Relaxed point defects in BiSe2Li7 (C2/m)

Each is one defect in a periodic cell, named by the atoms that it adds and removes. Nearby atoms may have rearranged, and its site needn't be the most stable one. Unless it was free, the lattice is the bulk crystal's, which may come from another functional.

One Se vacancy (Bi6Li42Se11), relaxed in r2SCAN:
59
Lattice="-9.5698 3.0902 0.0163 -3.1985 -6.1803 9.3811 -12.7683 9.2705 9.3975" pbc="T T T"
Bi -9.573 3.088 0.028
Li -7.643 1.507 1.501
Li -4.781 1.539 1.59
Li -9.342 3.09 2.927
Se -6.393 3.1 3.113
Se -3.302 -0.001 3.184
Li -4.881 -1.598 4.578
Li -4.882 1.597 4.581
Li -11.172 1.495 4.704
Li -11.171 4.684 4.708
Li -7.878 1.499 4.809
Li -7.874 4.686 4.809
Se -9.461 3.091 6.21
Se -6.358 0.001 6.274
Bi -3.268 -3.104 6.357
Bi -12.833 6.193 6.38
Li -13.015 3.091 6.485
Li -10.886 -1.548 7.806
Li -7.975 -1.547 7.81
Li -10.888 1.539 7.777
Li -7.984 1.551 7.799
Li -10.88 4.642 7.787
Li -17.551 7.718 7.825
Li -10.876 7.724 7.813
Li -5.12 -1.585 7.905
Li -14.691 4.675 7.923
Li -14.693 7.687 7.925
Se -9.422 0.003 9.338
Se -6.561 -3.084 9.435
Li -12.774 0.007 9.403
Bi -12.772 3.089 9.388
Se -16.14 6.175 9.443
Li -12.769 6.173 9.409
Se -18.968 9.267 9.373
Li -8.032 -1.553 10.912
Li -10.858 -1.499 10.886
Li -10.863 1.513 10.881
Li -17.606 4.646 10.923
Li -20.415 7.749 10.894
Li -14.653 -1.534 11.01
Li -14.663 1.551 11.017
Li -14.666 4.63 11.018
Li -17.552 7.73 10.986
Li -14.655 7.715 11.008
Li -12.597 3.09 12.291
Bi -12.709 0.009 12.42
Bi -22.271 9.262 12.432
Se -19.156 6.169 12.51
Li -17.642 1.513 13.979
Li -17.637 4.663 13.971
Li -14.297 1.511 14.157
Li -20.629 4.602 14.204
Li -14.294 4.671 14.155
Li -20.635 7.756 14.203
Se -22.199 6.18 15.649
Se -19.125 3.09 15.675
Li -16.204 3.089 15.902
Li -20.741 4.639 17.217
Li -17.89 4.674 17.304
